Relaxed point defects in K2TaVN4 (Pbca)

Each is one defect in a periodic cell, named by the atoms that it adds and removes. Nearby atoms may have rearranged, and its site needn't be the most stable one. Unless it was free, the lattice is the bulk crystal's, which may come from another functional.

One N vacancy (K32N63Ta16V16, charge +2, atomic moments summing to 0.6 μB), relaxed in r2SCAN:
127
Lattice="11.5772 0 0 0 11.6415 0 0 0 16.114" pbc="T T T"
N 2.104 2.671 0.58
N 6.627 8.485 0.617
N 0.875 8.577 0.626
N 7.901 2.756 0.673
Ta 3.988 2.737 0.984
Ta 9.79 2.765 1.024
Ta 4.738 8.554 0.979
Ta 10.57 8.572 1.005
K 1.534 5.794 1.071
K 7.255 5.762 1.21
K 1.432 11.579 1.16
K 7.2 11.606 1.191
N 4.52 1.008 1.647
N 10.324 1.033 1.637
N 4.213 6.786 1.599
N 10.226 6.805 1.776
N 4.297 4.016 2.419
N 4.41 9.822 2.398
N 10.188 9.857 2.381
N 10.193 4.017 2.507
V 4.346 5.697 2.996
V 4.312 11.505 3.02
V 10.094 11.532 3.017
K 1.024 2.562 3.118
V 10.185 5.659 3.101
K 6.708 2.681 3.188
K 7.731 8.594 3.153
K 1.97 8.722 3.169
N 2.712 0.13 3.827
N 8.507 0.148 3.824
N 5.89 5.997 3.895
N 2.861 6.034 4.073
N 5.61 0.151 4.233
N 11.392 0.164 4.236
N 8.892 6.01 4.229
K 3.827 2.678 4.891
K 9.613 2.658 4.919
K 4.833 8.58 4.899
K 10.514 8.774 4.937
V 1.409 5.695 5.002
V 7.247 5.691 5.048
V 1.406 11.535 5.043
V 7.197 11.506 5.036
N 1.273 4.034 5.536
N 7.197 4.016 5.64
N 7.282 9.818 5.65
N 1.461 9.865 5.695
N 1.13 6.835 6.306
N 7.398 1.005 6.416
N 1.633 1.056 6.401
N 7.078 6.788 6.434
K 4.389 5.742 6.842
K 4.306 11.586 6.863
K 10.074 11.599 6.889
Ta 1.043 2.768 7.039
K 10.061 5.763 6.983
Ta 6.861 2.738 7.065
Ta 1.778 8.548 7.051
Ta 7.587 8.55 7.071
N 4.968 2.702 7.426
N 3.653 8.44 7.443
N 10.755 2.654 7.46
N 9.472 8.5 7.463
N 2.07 3.212 8.6
N 7.858 3.121 8.678
N 0.804 8.919 8.666
N 6.571 8.929 8.662
Ta 3.961 3.096 9.035
Ta 9.751 3.064 9.077
Ta 4.678 8.877 9.054
Ta 10.484 8.896 9.067
K 1.483 0.047 9.263
K 7.259 0.034 9.291
K 1.407 5.91 9.343
K 7.187 5.867 9.34
N 4.509 4.822 9.671
N 10.293 4.803 9.694
N 4.177 10.617 9.691
N 9.958 10.64 9.674
N 4.259 1.808 10.439
N 10.09 1.805 10.489
N 4.377 7.628 10.485
N 10.158 7.625 10.476
V 4.369 0.132 11.075
V 10.166 0.112 11.078
V 4.314 5.937 11.08
V 10.1 5.938 11.086
K 0.967 3.1 11.196
K 6.729 3.053 11.244
K 1.943 8.929 11.233
K 7.722 8.91 11.223
N 2.742 5.636 11.906
N 8.533 5.635 11.917
N 0.17 11.439 11.884
N 5.947 11.524 11.923
N 5.638 5.633 12.256
N 11.428 5.653 12.265
N 8.853 11.448 12.266
N 3.058 11.486 12.262
K 3.842 3.079 12.947
K 9.664 3.087 12.946
K 4.862 8.924 12.93
K 10.64 8.904 12.946
V 1.474 0.13 13.074
V 7.292 0.121 13.103
V 1.426 5.942 13.091
V 7.208 5.936 13.09
N 1.369 1.819 13.671
N 1.502 7.625 13.713
N 7.276 7.625 13.694
N 7.267 1.795 13.751
N 1.624 4.812 14.485
N 7.406 4.821 14.496
N 1.304 10.647 14.474
N 7.118 10.62 14.494
K 4.34 5.87 14.835
K 10.098 5.884 14.834
K 10.171 0.043 14.893
K 4.402 0.061 14.855
Ta 1.078 3.076 15.101
Ta 6.906 3.083 15.139
Ta 1.855 8.918 15.099
Ta 7.628 8.875 15.115
N 5.007 3.12 15.505
N 10.764 3.156 15.526
N 9.529 8.846 15.524
N 3.752 8.955 15.483

One K vacancy (K31N64Ta16V16, charge -1), loosely relaxed in r2SCAN:
127
Lattice="11.5772 0 0 0 11.6415 0 0 0 16.114" pbc="T T T"
N 2.126 2.747 0.58
N 7.869 2.702 0.606
N 6.629 8.443 0.572
N 0.814 8.539 0.637
Ta 4.01 2.73 0.973
Ta 9.759 2.772 1.026
Ta 4.741 8.528 0.982
Ta 10.485 8.582 0.972
K 7.216 11.596 1.225
K 7.255 5.71 1.273
K 1.346 0.186 1.404
K 1.447 5.597 1.385
N 4.47 0.978 1.635
N 4.184 6.816 1.648
N 9.939 6.85 1.585
N 10.205 1.014 1.658
N 4.443 4.014 2.346
N 9.991 4.098 2.402
N 4.485 9.791 2.409
N 10.06 9.835 2.374
V 4.387 5.665 3.027
V 10.123 5.77 3.012
V 4.333 11.468 3.02
V 10.053 11.503 3.03
K 7.676 8.566 3.145
K 6.794 2.691 3.231
K 1.975 8.555 3.161
N 2.761 0.014 3.865
N 8.528 0.174 3.925
N 5.911 5.974 3.938
N 0.104 6.088 3.871
N 11.426 0.051 4.175
N 5.637 0.157 4.209
N 3 5.833 4.166
N 8.806 6.138 4.184
K 3.468 2.729 4.648
K 10.1 2.735 4.745
K 4.825 8.546 4.902
K 10.623 8.593 4.876
V 1.415 5.673 5.025
V 1.409 11.476 5.033
V 7.301 5.697 5.058
V 7.186 11.494 5.072
N 7.391 3.991 5.611
N 7.254 9.788 5.64
N 1.209 4.025 5.69
N 1.469 9.812 5.695
N 1.605 1.011 6.395
N 1.326 6.814 6.425
N 7.317 0.948 6.494
N 7.091 6.772 6.498
K 4.305 0.026 6.801
K 4.354 5.746 6.75
K 10.153 5.735 6.814
K 10.062 11.577 6.785
Ta 6.888 2.755 7.014
Ta 1.045 2.715 7.09
Ta 1.831 8.541 7.088
Ta 7.618 8.537 7.064
N 4.972 2.818 7.341
N 9.521 8.518 7.43
N 10.745 2.584 7.523
N 3.734 8.498 7.452
N 2.095 3.108 8.675
N 7.838 3.119 8.668
N 0.829 8.901 8.715
N 6.632 8.953 8.678
Ta 4.001 3.106 9
Ta 9.724 3.063 9.086
Ta 4.738 8.903 9.054
Ta 10.502 8.902 9.053
K 1.492 0.03 9.268
K 7.282 0.063 9.268
K 1.413 5.858 9.266
K 7.172 5.86 9.276
N 4.481 4.845 9.677
N 10.296 4.811 9.677
N 4.199 10.644 9.677
N 9.988 10.657 9.674
N 4.389 1.818 10.397
N 10.022 1.826 10.541
N 10.12 7.635 10.461
N 4.417 7.653 10.495
V 4.415 0.147 11.055
V 10.162 0.121 11.092
V 10.073 5.946 11.068
V 4.302 5.96 11.083
K 0.933 3.124 11.208
K 6.766 3.085 11.234
K 1.983 8.937 11.241
K 7.724 8.922 11.213
N 8.493 5.626 11.877
N 2.71 5.69 11.887
N 0.184 11.483 11.882
N 5.983 11.486 11.897
N 3.08 11.541 12.242
N 5.602 5.621 12.286
N 11.39 5.685 12.268
N 8.876 11.389 12.297
K 3.837 3.092 12.899
K 10.647 8.922 12.924
K 9.672 3.14 12.976
K 4.838 8.948 12.956
V 7.299 0.112 13.1
V 1.496 0.155 13.078
V 7.191 5.942 13.083
V 1.396 5.982 13.088
N 1.397 1.842 13.675
N 7.285 1.806 13.686
N 7.271 7.642 13.654
N 1.474 7.663 13.712
N 7.41 4.832 14.486
N 1.594 4.851 14.472
N 7.044 10.643 14.501
N 1.324 10.669 14.475
K 4.345 0.043 14.909
K 10.193 0.072 14.916
K 4.278 5.846 14.913
K 10.102 5.888 14.915
Ta 1.089 3.106 15.111
Ta 6.893 3.072 15.097
Ta 1.817 8.926 15.143
Ta 7.615 8.893 15.088
N 4.994 3.066 15.443
N 9.513 8.96 15.448
N 10.78 3.134 15.529
N 3.717 8.933 15.5

One Ta vacancy (K32N64Ta15V16, charge -5), loosely relaxed in r2SCAN:
127
Lattice="11.5772 0 0 0 11.6415 0 0 0 16.114" pbc="T T T"
N 2.072 2.471 0.44
N 0.845 8.378 0.478
N 6.645 8.51 0.641
N 7.865 2.894 0.762
Ta 3.956 2.668 0.893
Ta 9.804 2.877 1.04
Ta 4.725 8.539 0.958
Ta 10.542 8.567 0.963
K 1.488 5.646 1.246
K 7.273 0.097 1.347
K 1.437 11.466 1.281
K 7.183 5.755 1.36
N 9.751 6.892 1.475
N 4.585 1.011 1.606
N 10.291 1.138 1.699
N 4.235 6.836 1.677
N 4.106 3.977 2.27
N 10.384 4.19 2.311
N 4.299 9.836 2.296
N 10.325 9.877 2.343
V 10.168 5.894 2.936
V 4.284 5.604 3.045
K 1.983 8.453 2.982
V 4.341 11.512 3.013
V 10.179 11.55 3.048
K 1.2 2.614 3.142
K 7.799 8.629 3.128
K 6.291 2.723 3.523
N 0.055 6.585 3.645
N 8.609 0.052 3.926
N 2.861 0.223 3.887
N 5.846 5.723 3.944
N 2.947 5.866 4.146
N 8.794 6.064 4.106
N 5.731 11.611 4.142
N 11.46 0.171 4.201
K 9.889 2.838 4.742
K 4.797 8.575 4.82
V 1.224 5.846 4.915
K 10.511 8.749 4.938
V 7.3 5.64 5.044
V 1.488 11.316 5.043
V 7.262 11.405 5.084
N 0.682 4.314 5.202
N 1.547 9.515 5.361
N 7.454 4.011 5.675
N 7.317 9.701 5.655
K 2.693 2.846 6.042
N 1.595 0.462 6.495
N 7.306 0.872 6.479
N 7.021 6.747 6.457
N 1.307 6.758 6.55
K 4.425 0.116 6.743
K 4.364 5.74 6.716
K 10.188 5.567 6.827
K 10.259 0.179 6.912
Ta 1.833 8.54 6.982
Ta 7.193 2.718 7.135
Ta 7.592 8.457 7.095
N 5.229 2.809 7.342
N 9.483 2.723 7.369
N 3.745 8.548 7.41
N 9.477 8.333 7.485
N 0.773 9.133 8.533
N 6.607 8.869 8.724
N 2.544 3.1 8.757
Ta 4.702 8.935 9.038
Ta 10.521 8.865 9.022
Ta 4.331 3.122 9.077
N 7.474 3.1 9.133
K 1.497 5.638 9.135
K 1.637 0.312 9.17
Ta 9.387 3.06 9.176
K 7.22 0.06 9.329
K 7.217 5.907 9.32
N 10.214 4.81 9.668
N 9.815 10.522 9.722
N 4.289 10.712 9.677
N 4.661 4.969 9.756
N 10.129 1.653 10.383
N 10.376 7.603 10.49
N 4.228 7.727 10.476
N 4.595 1.799 10.567
K 0.933 3.067 10.97
V 10.188 0.025 11.055
V 4.503 0.154 11.116
V 10.141 5.913 11.057
V 4.307 6.04 11.087
K 1.855 8.97 11.113
K 7.814 8.942 11.2
K 6.648 3.28 11.605
N 0.252 11.33 11.776
N 2.737 5.548 11.882
N 8.536 5.729 11.906
N 6.045 11.424 12.034
N 11.433 5.478 12.261
N 5.642 5.924 12.337
N 3.101 11.6 12.284
N 8.941 11.427 12.377
K 3.703 3.03 12.914
K 9.73 3.024 12.871
K 4.936 8.888 12.92
V 1.477 0.115 13.016
V 1.425 5.869 13.049
K 10.602 8.914 12.953
V 7.244 6.064 13.111
V 7.372 0.131 13.188
N 1.211 1.829 13.544
N 1.468 7.601 13.574
N 7.436 7.75 13.713
N 7.39 1.824 13.828
N 1.334 10.625 14.441
N 1.658 4.791 14.499
N 7.367 4.868 14.476
N 7.104 10.714 14.632
K 4.321 5.825 14.906
K 10.088 5.889 14.872
K 4.404 11.621 14.896
K 10.233 0.123 14.985
Ta 1.028 3.042 15.034
Ta 1.843 8.841 15.009
Ta 6.933 3.126 15.183
Ta 7.675 8.971 15.184
N 5.011 3.089 15.417
N 3.739 8.838 15.407
N 10.723 3.155 15.463
N 9.575 9.107 15.502

One Ta vacancy (K32N64Ta15V16, charge -4, atomic moments summing to 0.7 μB), loosely relaxed in r2SCAN:
127
Lattice="11.5772 0 0 0 11.6415 0 0 0 16.114" pbc="T T T"
N 2.087 2.474 0.448
N 0.813 8.399 0.488
N 6.602 8.568 0.677
N 7.872 2.898 0.753
Ta 3.967 2.657 0.923
Ta 9.805 2.863 1.042
Ta 4.678 8.544 0.989
Ta 10.513 8.579 0.967
K 1.486 5.664 1.227
K 7.289 0.058 1.321
K 7.182 5.778 1.324
K 1.461 11.448 1.288
N 9.771 6.886 1.491
N 4.611 0.982 1.586
N 10.299 1.112 1.66
N 4.23 6.818 1.683
N 4.123 3.949 2.32
N 10.363 4.162 2.342
N 4.185 9.837 2.318
N 10.3 9.864 2.374
V 10.171 5.87 2.947
K 1.924 8.415 3.032
V 4.341 11.516 3.011
V 10.191 11.558 3.035
K 1.168 2.655 3.101
V 4.309 5.591 3.056
K 7.802 8.582 3.14
K 6.469 2.694 3.396
N 0.07 6.484 3.69
N 8.626 0.12 3.925
N 2.909 0.34 3.921
N 5.89 5.727 3.918
N 8.803 6.053 4.128
N 5.761 11.55 4.117
N 11.492 0.201 4.159
N 3 5.865 4.188
K 10.014 2.83 4.775
K 4.822 8.579 4.807
V 7.31 5.622 5.036
V 1.285 5.812 4.959
K 10.539 8.714 4.961
V 1.521 11.399 5.038
V 7.293 11.394 5.056
N 0.812 4.267 5.319
N 1.58 9.596 5.377
N 7.455 3.957 5.64
N 7.401 9.696 5.647
K 2.988 2.812 5.736
N 1.6 0.581 6.477
N 7.295 0.869 6.466
N 7.031 6.729 6.452
N 1.331 6.806 6.541
K 4.444 0.046 6.758
K 10.192 5.562 6.82
K 4.366 5.811 6.763
K 10.278 0.14 6.884
Ta 1.843 8.589 6.982
Ta 7.349 2.691 7.113
Ta 7.611 8.442 7.093
N 9.467 2.679 7.378
N 3.755 8.599 7.404
N 5.292 2.8 7.484
N 9.482 8.298 7.519
N 0.77 9.17 8.525
N 2.457 3.07 8.655
N 6.601 8.863 8.712
Ta 4.698 8.95 9.044
Ta 10.528 8.874 9.034
K 1.594 0.285 9.142
Ta 4.283 3.134 9.068
N 7.499 3.108 9.142
K 1.438 5.653 9.059
Ta 9.401 3.067 9.2
K 7.213 0.058 9.323
K 7.176 5.893 9.336
N 10.215 4.818 9.677
N 4.584 4.975 9.701
N 9.809 10.539 9.711
N 4.294 10.733 9.677
N 10.111 1.676 10.426
N 10.419 7.616 10.513
N 4.206 7.729 10.472
N 4.509 1.854 10.569
K 0.944 3.062 11
V 10.168 0.025 11.065
V 4.464 0.186 11.108
V 10.139 5.929 11.07
V 4.259 6.036 11.068
K 1.821 8.957 11.123
K 7.809 8.925 11.211
K 6.628 3.237 11.606
N 0.222 11.322 11.795
N 2.691 5.542 11.852
N 8.519 5.775 11.894
N 6.014 11.492 12.006
N 11.396 5.465 12.294
N 5.609 5.883 12.291
N 3.081 11.596 12.273
N 8.913 11.402 12.368
K 9.708 3.061 12.902
K 4.894 8.913 12.913
V 1.463 0.113 13.02
K 3.707 3.055 12.954
K 10.586 8.923 12.983
V 1.402 5.864 13.053
V 7.208 6.055 13.093
V 7.347 0.13 13.177
N 1.204 1.823 13.557
N 1.451 7.59 13.585
N 7.349 7.722 13.743
N 7.389 1.809 13.84
N 7.351 4.849 14.443
N 1.337 10.62 14.439
N 1.673 4.787 14.494
N 7.038 10.694 14.591
K 4.326 5.839 14.911
K 10.062 5.895 14.881
K 4.372 11.621 14.899
K 10.221 0.134 14.954
Ta 1.039 3.044 15.044
Ta 1.823 8.835 15.019
Ta 6.924 3.12 15.184
Ta 7.615 8.971 15.191
N 5.009 3.091 15.446
N 3.716 8.818 15.422
N 10.735 3.178 15.478
N 9.515 9.112 15.515

One V vacancy (K32N64Ta16V15, charge -5), loosely relaxed in r2SCAN:
127
Lattice="11.5772 0 0 0 11.6415 0 0 0 16.114" pbc="T T T"
N 7.874 2.79 0.647
N 6.649 8.541 0.66
N 0.72 8.568 0.701
N 2.152 2.277 0.756
Ta 3.992 2.661 1.018
Ta 9.771 2.772 1.013
K 7.319 5.794 1.014
Ta 10.417 8.545 0.984
Ta 4.752 8.601 1.029
K 7.229 11.583 1.186
K 1.533 5.798 1.283
K 1.312 11.458 1.384
N 10.234 0.989 1.634
N 9.931 6.819 1.731
N 4.153 6.873 1.686
N 4.689 1.038 1.816
N 4.256 4.04 2.382
N 9.988 9.849 2.375
N 10.235 3.996 2.46
N 4.449 9.844 2.497
V 4.397 5.7 3.017
V 10.005 11.521 3.01
V 10.22 5.67 3.07
V 4.331 11.517 3.121
K 0.979 2.65 3.192
K 6.709 2.701 3.15
K 7.715 8.4 3.183
K 1.996 8.476 3.168
N 8.439 0.257 3.833
N 6.013 5.973 3.803
N 2.697 0.159 3.863
N 0.214 6.043 3.902
N 11.366 0.109 4.197
N 8.894 5.842 4.286
N 3.111 5.971 4.268
N 5.563 0.16 4.406
K 10.597 8.588 4.847
K 3.856 2.736 4.893
K 9.593 2.744 4.922
K 4.895 8.528 4.897
V 7.275 5.626 5.04
V 1.365 11.469 5.03
V 1.526 5.673 5.076
V 7.201 11.498 5.079
N 1.431 9.766 5.598
N 7.33 9.78 5.597
N 7.087 3.943 5.655
N 1.412 3.968 5.652
N 1.546 0.926 6.444
N 7.127 6.8 6.404
N 7.473 0.927 6.49
N 1.35 6.773 6.491
K 4.422 5.835 6.838
K 10.191 5.828 6.808
K 10.128 11.604 6.845
K 4.199 11.535 6.862
Ta 6.806 2.644 7.078
Ta 1.072 2.689 7.081
Ta 1.83 8.559 7.065
Ta 7.642 8.552 7.062
N 4.924 2.457 7.443
N 3.726 8.611 7.377
N 9.531 8.557 7.437
N 10.76 2.666 7.467
N 7.791 3.036 8.666
N 2.095 3.094 8.655
N 6.621 8.919 8.653
N 0.868 8.96 8.679
Ta 4.696 8.939 9.048
Ta 4.021 3.075 9.052
Ta 9.697 3.106 9.054
K 1.224 5.688 9.114
Ta 10.534 9.019 9.063
K 7.288 5.862 9.198
N 4.809 4.785 9.343
K 7.258 0.024 9.353
N 10.051 4.915 9.456
K 1.562 11.593 9.493
N 10.081 10.822 9.604
N 4.316 10.726 9.67
N 4.293 7.654 10.373
N 4.394 1.899 10.546
N 10.193 7.828 10.483
N 9.999 1.976 10.605
V 4.356 5.834 10.819
V 9.959 6.035 10.978
V 4.417 0.192 11.113
V 10.154 0.244 11.087
K 6.817 3.131 11.273
K 0.936 3.303 11.31
N 2.874 5.316 11.336
K 1.561 7.746 11.31
K 7.68 8.847 11.26
N 8.35 5.799 11.858
N 0.112 11.622 11.943
N 11.194 5.596 11.971
N 5.962 11.497 11.991
N 5.539 5.575 12.232
N 8.842 11.382 12.22
N 3.074 11.505 12.229
K 4.552 8.972 12.847
K 10.714 9.087 12.938
K 3.808 3.283 12.992
V 7.327 0.126 13.116
V 1.498 0.236 13.104
K 9.656 3.432 13.063
V 7.049 5.974 13.062
N 1.52 1.921 13.578
N 7.359 1.811 13.709
N 7.003 7.686 13.703
N 1.558 7.954 13.889
N 7.322 4.791 14.444
K 3.746 6.192 14.401
K 11.154 6.109 14.599
N 7.142 10.691 14.559
N 1.268 10.921 14.606
K 4.395 0.112 14.822
K 10.138 0.117 14.869
N 1.784 4.575 15.005
Ta 6.875 3.065 15.105
Ta 7.557 8.888 15.09
Ta 1.817 9.126 15.226
Ta 1.164 2.909 15.262
N 9.475 8.838 15.428
N 4.985 2.922 15.488
N 10.775 3.088 15.556
N 3.774 9.106 15.599

One V vacancy (K32N64Ta16V15, charge -4, atomic moments summing to 0.6 μB), loosely relaxed in r2SCAN:
127
Lattice="11.5772 0 0 0 11.6415 0 0 0 16.114" pbc="T T T"
N 7.871 2.797 0.646
N 0.72 8.551 0.692
N 6.657 8.55 0.666
N 2.142 2.285 0.76
Ta 3.985 2.656 1.016
Ta 9.775 2.782 1.01
Ta 10.419 8.542 0.982
Ta 4.755 8.604 1.036
K 7.312 5.792 1.068
K 7.223 11.585 1.196
K 1.531 5.783 1.288
K 1.32 11.451 1.379
N 10.242 1.001 1.627
N 9.93 6.822 1.731
N 4.159 6.869 1.671
N 4.677 1.032 1.806
N 4.267 4.036 2.37
N 9.998 9.857 2.362
N 10.231 3.999 2.459
N 4.44 9.842 2.503
V 4.396 5.698 3.007
V 10.01 11.526 3.002
V 10.216 5.672 3.071
V 4.327 11.516 3.121
K 0.974 2.649 3.197
K 6.709 2.7 3.154
K 7.719 8.416 3.19
K 1.988 8.473 3.165
N 8.441 0.251 3.825
N 6.004 5.977 3.806
N 2.696 0.163 3.867
N 0.206 6.043 3.908
N 11.365 0.11 4.192
N 3.101 5.959 4.249
N 8.885 5.843 4.281
N 5.566 0.164 4.397
K 10.595 8.595 4.839
K 3.855 2.741 4.886
K 9.593 2.743 4.917
K 4.892 8.528 4.896
V 7.271 5.63 5.038
V 1.362 11.472 5.028
V 1.524 5.671 5.073
V 7.202 11.501 5.073
N 1.428 9.771 5.598
N 7.327 9.788 5.602
N 7.08 3.949 5.658
N 1.408 3.97 5.66
N 1.538 0.929 6.447
N 7.123 6.807 6.401
N 7.476 0.937 6.482
N 1.364 6.777 6.486
K 4.416 5.833 6.813
K 10.198 5.828 6.792
K 4.199 11.537 6.85
K 10.125 11.601 6.838
Ta 6.807 2.646 7.074
Ta 1.067 2.689 7.082
Ta 1.831 8.564 7.061
Ta 7.64 8.556 7.06
N 4.923 2.46 7.443
N 3.728 8.622 7.379
N 9.531 8.554 7.433
N 10.753 2.669 7.47
N 7.79 3.046 8.669
N 2.09 3.089 8.665
N 6.622 8.918 8.657
N 0.861 8.951 8.677
Ta 4.012 3.065 9.045
Ta 4.7 8.943 9.043
Ta 9.693 3.101 9.051
K 1.251 5.7 9.098
Ta 10.53 9.011 9.056
K 7.272 5.855 9.153
K 7.256 0.025 9.344
N 4.768 4.8 9.345
N 10.059 4.92 9.465
K 1.56 11.588 9.478
N 10.069 10.807 9.609
N 4.317 10.724 9.678
N 4.285 7.652 10.37
N 4.385 1.901 10.543
N 10.184 7.815 10.482
N 10.001 1.967 10.591
V 4.356 5.85 10.806
V 9.953 6.032 10.958
V 4.416 0.193 11.115
V 10.154 0.234 11.083
K 6.814 3.086 11.275
K 0.936 3.291 11.31
K 1.569 7.797 11.308
K 7.682 8.879 11.262
N 2.878 5.346 11.393
N 8.363 5.781 11.892
N 0.113 11.613 11.932
N 11.156 5.597 12.002
N 5.965 11.516 11.993
N 5.585 5.585 12.166
N 8.844 11.388 12.229
N 3.077 11.508 12.235
K 4.543 8.984 12.848
K 10.725 9.084 12.945
K 3.794 3.258 13.002
V 7.332 0.127 13.123
V 1.494 0.226 13.101
K 9.678 3.365 13.057
V 7.062 5.986 13.099
N 1.499 1.911 13.585
N 7.374 1.814 13.726
N 6.997 7.685 13.705
N 1.583 7.936 13.892
N 7.269 4.816 14.452
K 3.793 6.204 14.464
K 11.187 6.108 14.632
N 7.141 10.689 14.559
N 1.261 10.901 14.59
K 4.395 0.103 14.826
K 10.141 0.104 14.889
N 1.828 4.565 14.981
Ta 6.868 3.054 15.116
Ta 7.561 8.892 15.101
Ta 1.827 9.115 15.226
Ta 1.167 2.913 15.261
N 9.474 8.835 15.421
N 4.989 2.899 15.479
N 10.781 3.125 15.558
N 3.783 9.107 15.603

One interstitial N atom (K32N65Ta16V16, charge +1), loosely relaxed in r2SCAN:
129
Lattice="11.5772 0 0 0 11.6415 0 0 0 16.114" pbc="T T T"
N 7.888 2.654 0.589
N 0.78 8.49 0.578
N 6.577 8.468 0.598
N 2.127 2.753 0.651
Ta 4.031 2.713 0.975
Ta 9.768 2.744 1.015
Ta 4.685 8.495 0.961
Ta 10.476 8.562 0.989
K 7.314 5.732 1.096
K 1.495 5.805 1.117
K 1.403 11.632 1.132
K 7.193 11.56 1.189
N 4.498 0.952 1.603
N 10.325 1.011 1.643
N 4.191 6.719 1.577
N 9.917 6.811 1.617
N 4.512 3.98 2.367
N 4.326 9.766 2.365
N 10.208 9.826 2.425
N 10.041 4.02 2.456
V 4.57 5.665 2.978
V 10.17 5.713 3.007
V 4.275 11.453 2.977
V 10.095 11.518 3.027
K 7.736 8.553 3.133
K 1.801 8.772 3.139
K 6.832 2.647 3.167
K 0.915 2.7 3.177
N 0.247 6.046 3.723
N 2.679 0.094 3.767
N 8.492 0.162 3.809
N 6.074 6.091 3.757
N 5.584 0.065 4.196
N 3.072 6.463 4.175
N 11.375 0.187 4.25
N 8.95 6.056 4.289
N 3.222 5.263 4.468
K 3.842 2.567 4.85
K 10.591 8.534 4.912
K 4.879 8.672 4.88
K 9.698 2.719 4.96
V 7.355 5.713 5.033
V 1.401 11.538 5.025
V 7.184 11.495 5.01
V 1.332 5.693 5.067
N 7.25 4.024 5.596
N 7.331 9.818 5.64
N 0.933 4.053 5.696
N 1.447 9.877 5.711
N 1.701 1.081 6.337
N 7.334 1.008 6.385
N 1.199 6.834 6.419
N 7.088 6.79 6.433
K 10.031 11.483 6.798
K 4.307 11.602 6.873
Ta 6.856 2.762 7.028
K 10.134 5.722 6.962
K 4.497 5.798 6.994
Ta 0.999 2.718 7.089
Ta 7.624 8.545 7.059
Ta 1.8 8.565 7.072
N 4.958 2.766 7.377
N 3.699 8.476 7.42
N 9.506 8.493 7.47
N 10.745 2.417 7.593
N 7.833 3.13 8.646
N 2.07 3.18 8.636
N 6.593 8.953 8.641
N 0.833 8.935 8.699
Ta 3.963 3.095 9.013
Ta 4.7 8.897 9.037
Ta 9.708 2.995 9.111
Ta 10.511 8.882 9.083
K 1.428 0.049 9.262
K 7.278 0.039 9.258
K 1.401 5.874 9.308
K 7.206 5.856 9.327
N 10.299 4.744 9.684
N 4.499 4.815 9.683
N 4.145 10.628 9.66
N 9.975 10.62 9.703
N 4.294 1.802 10.409
N 4.394 7.632 10.459
N 10.186 7.577 10.465
N 9.891 1.784 10.599
V 4.366 0.127 11.045
V 10.114 0.084 11.128
V 4.31 5.946 11.073
V 10.104 5.886 11.07
K 0.913 3.037 11.205
K 6.739 3.034 11.234
K 7.707 8.849 11.199
K 1.96 8.93 11.237
N 8.521 5.612 11.883
N 2.732 5.668 11.896
N 0.15 11.52 11.908
N 5.956 11.479 11.854
N 3.055 11.5 12.249
N 5.629 5.642 12.256
N 11.41 5.569 12.264
N 8.844 11.286 12.319
K 3.823 3.071 12.902
K 4.852 8.904 12.931
K 10.579 8.903 12.94
K 9.668 3.127 13.004
V 1.48 0.136 13.09
V 7.261 0.058 13.079
V 1.401 5.93 13.077
V 7.21 5.909 13.077
N 7.281 1.746 13.688
N 1.414 1.809 13.741
N 1.406 7.622 13.667
N 7.307 7.589 13.702
N 1.64 4.825 14.482
N 7.405 4.759 14.452
N 1.3 10.628 14.467
N 6.963 10.593 14.47
K 4.329 5.818 14.839
K 4.337 0.011 14.878
K 10.166 0.077 14.88
K 10.099 5.897 14.855
Ta 6.888 3.016 15.083
Ta 1.11 3.099 15.144
Ta 1.79 8.874 15.085
Ta 7.576 8.885 15.106
N 4.984 3.04 15.443
N 3.688 8.859 15.46
N 9.464 8.998 15.518
N 10.799 3.174 15.553
